Relaxed structures from a DFT study of these cases:
- PH3 adsorbed on amorphous Si2N2O with 1.7 NH2, 3.4 OH and 3.4 NH per nm²
- the reaction PH3 → PH2* + H* (with the H going to the surface's N or O, opening one of the surface's Si-N bonds) on amorphous Si2N2O with 1.7 NH2, 3.4 OH and 3.4 NH per nm²
- the reaction N-H* + PH3 → N-PH2* + H2 on amorphous Si2N2O with 1.7 NH2, 3.4 OH and 3.4 NH per nm²
- the reaction O-H* + PH3 → O-PH2* + H2 on amorphous Si2N2O with 1.7 NH2, 3.4 OH and 3.4 NH per nm²

They can include metastable forms and reference structures, such as a clean host or a free molecule. Learned potentials proposed many of the starting structures, and made any amorphous part.

A slab (H25N38O18PSi35), relaxed in r2SCAN+rVV10 with the first 43 atoms held:
117
Lattice="10.922 0 0 0.0679 10.7905 0 0 0 27.5" pbc="T T F"
H 0.708 9.594 6
H 10.115 7.177 6.79
N 0.896 10.101 6.853
H 7.608 5.787 6.981
H 4.85 7.588 7.139
H 3.106 3.447 7.18
H 0.412 4.178 7.15
H 6.426 8.573 7.28
H 3.903 5.499 7.486
H 7.761 3.693 7.649
O 9.733 1.228 7.785
H 4.053 0.94 7.923
N 7.094 8.241 7.956
Si 10.594 10.637 7.956
N 2.712 3.195 8.079
Si 4.576 6.609 8.206
Si 7.427 6.565 8.23
Si 10.137 7.73 8.165
N 9.49 9.339 8.226
N 7.232 0.273 8.261
Si 1.631 9.395 8.302
H 3.095 9.39 8.338
N 7.762 3.068 8.436
Si 1.142 3.917 8.402
H 6.286 0.528 8.525
Si 8.35 1.5 8.583
N 0.922 7.84 8.628
Si 3.59 1.934 8.909
Si 7.85 9.495 8.861
N 6.018 6.035 9.082
N 8.939 6.819 9.06
N 0.775 10.541 9.269
N 3.588 7.161 9.469
O 0.424 2.97 9.571
N 1.164 5.246 9.554
Si 1.85 6.815 9.665
O 4.874 2.335 9.835
O 2.588 1.441 10.069
Si 8.107 3.356 10.133
N 8.503 1.684 10.304
N 9.365 4.446 10.44
Si 9.002 6.091 10.548
Si 0.161 4.258 10.594
Si 1.457 0.44 10.609
N 7.653 9.657 10.612
Si 6.163 5.466 10.729
N 6.687 3.828 10.954
Si 3.832 7.175 11.189
Si 7.766 0.537 11.255
Si 5.566 2.566 11.289
O 10.336 6.61 11.29
N 2.101 7.257 11.347
O 2.449 10.034 11.271
N 7.524 6.31 11.389
O 4.796 5.891 11.498
N 0.431 1.04 11.887
N 6.263 1.105 11.964
Si 1.803 8.781 12.068
N 0.133 9.11 12.078
O 4.386 8.368 12.15
O 4.592 3.361 12.294
N 0.418 4.022 12.321
Si 7.96 9.209 12.32
N 8.795 10.728 12.538
Si 10.425 7.639 12.554
Si 10.464 10.616 12.685
Si 0.831 2.422 12.865
Si 8.009 6.413 13.031
N 8.827 7.916 12.976
N 2.449 2.232 13.33
Si 5.918 0.178 13.447
N 6.63 9.329 13.418
Si 3.682 3.373 13.601
Si 10.741 5.071 13.718
N 0.364 6.739 13.704
N 2.302 8.679 13.721
Si 3.974 8.979 13.662
N 8.979 5.158 13.764
N 4.305 10.684 13.752
O 3.189 4.823 14.106
O 10.895 2.152 14.256
N 6.868 6.459 14.282
O 10.714 10.477 14.317
Si 3.243 1.13 14.415
O 6.606 0.999 14.692
Si 6.424 8.088 14.689
O 6.758 3.72 14.805
Si 1.37 7.67 14.78
N 4.371 2.418 14.878
Si 7.681 5.051 14.98
N 4.764 8.216 14.962
N 0.622 4.565 15.146
Si 0.33 0.891 15.229
Si 6.026 2.371 15.36
H 4.232 7.468 15.404
N 2.012 0.677 15.517
Si 2.254 5.011 15.464
H 10.794 9.104 15.511
H 0.318 3.711 15.586
N 2.354 6.68 15.783
O 0.498 8.479 15.901
O 7.349 8.427 16.005
H 2.279 10.748 16.204
H 3.351 3.38 16.452
N 8.093 5.178 16.611
H 9.546 1.042 16.65
O 10.508 1.012 16.661
O 2.828 4.152 16.718
H 2.208 6.914 16.759
H 8.73 5.899 16.915
N 6.367 2.259 17.028
H 8.179 4.337 17.161
P 7.176 9.484 17.242
H 8.52 9.962 17.296
H 6.207 1.356 17.457
H 6.063 3.002 17.641
H 7.422 8.585 18.322

A slab (H25N38O18PSi35), relaxed in r2SCAN+rVV10 with the first 43 atoms held:
117
Lattice="10.922 0 0 0.0679 10.7905 0 0 0 27.5" pbc="T T F"
H 0.708 9.594 6
H 10.115 7.177 6.79
N 0.896 10.101 6.853
H 7.608 5.787 6.981
H 4.85 7.588 7.139
H 3.106 3.447 7.18
H 0.412 4.178 7.15
H 6.426 8.573 7.28
H 3.903 5.499 7.486
H 7.761 3.693 7.649
O 9.733 1.228 7.785
H 4.053 0.94 7.923
N 7.094 8.241 7.956
Si 10.594 10.637 7.956
N 2.712 3.195 8.079
Si 4.576 6.609 8.206
Si 7.427 6.565 8.23
Si 10.137 7.73 8.165
N 9.49 9.339 8.226
N 7.232 0.273 8.261
Si 1.631 9.395 8.302
H 3.095 9.39 8.338
N 7.762 3.068 8.436
Si 1.142 3.917 8.402
H 6.286 0.528 8.525
Si 8.35 1.5 8.583
N 0.922 7.84 8.628
Si 3.59 1.934 8.909
Si 7.85 9.495 8.861
N 6.018 6.035 9.082
N 8.939 6.819 9.06
N 0.775 10.541 9.269
N 3.588 7.161 9.469
O 0.424 2.97 9.571
N 1.164 5.246 9.554
Si 1.85 6.815 9.665
O 4.874 2.335 9.835
O 2.588 1.441 10.069
Si 8.107 3.356 10.133
N 8.503 1.684 10.304
N 9.365 4.446 10.44
Si 9.002 6.091 10.548
Si 0.161 4.258 10.594
Si 1.457 0.441 10.609
N 7.65 9.661 10.612
Si 6.164 5.467 10.729
N 6.687 3.829 10.954
Si 3.833 7.174 11.19
Si 7.765 0.54 11.258
Si 5.565 2.57 11.288
O 10.336 6.608 11.29
N 2.103 7.256 11.347
O 2.45 10.035 11.273
N 7.523 6.312 11.388
O 4.797 5.89 11.497
N 0.426 1.04 11.882
N 6.265 1.114 11.974
Si 1.805 8.78 12.069
N 0.134 9.106 12.067
O 4.39 8.362 12.157
O 4.582 3.367 12.282
N 0.412 4.018 12.323
Si 7.96 9.213 12.318
N 8.796 10.73 12.537
Si 10.425 7.639 12.552
Si 10.465 10.611 12.677
Si 0.818 2.416 12.87
Si 8.008 6.416 13.03
N 8.826 7.92 12.974
N 2.44 2.23 13.315
N 6.633 9.34 13.419
Si 5.911 0.185 13.451
Si 3.668 3.376 13.587
Si 10.738 5.07 13.715
N 0.363 6.738 13.702
N 2.305 8.674 13.723
Si 3.977 8.979 13.668
N 4.299 10.685 13.746
N 8.977 5.16 13.758
O 3.175 4.824 14.095
O 10.891 2.138 14.265
N 6.868 6.462 14.284
O 10.728 10.456 14.301
Si 3.233 1.133 14.404
O 6.576 0.995 14.719
Si 6.44 8.096 14.686
O 6.755 3.717 14.772
Si 1.37 7.665 14.78
N 4.359 2.423 14.86
Si 7.679 5.045 14.969
N 4.78 8.234 14.976
N 0.615 4.563 15.145
Si 0.317 0.868 15.235
Si 6.008 2.39 15.353
H 4.256 7.484 15.424
N 2.009 0.687 15.513
Si 2.249 5.007 15.46
H 10.806 9.108 15.5
H 0.31 3.705 15.577
N 2.354 6.675 15.783
O 0.493 8.471 15.9
O 7.392 8.433 15.983
H 2.28 10.772 16.212
H 3.35 3.374 16.437
N 8.082 5.149 16.605
H 9.595 0.517 16.689
O 10.481 0.919 16.656
O 2.829 4.146 16.709
H 2.202 6.905 16.759
H 8.714 5.872 16.916
N 6.309 2.37 17.032
P 7.736 9.689 16.956
H 8.22 4.289 17.117
H 6.427 10.183 17.246
H 6.067 1.549 17.565
H 6.074 3.201 17.557
H 7.797 8.977 18.19
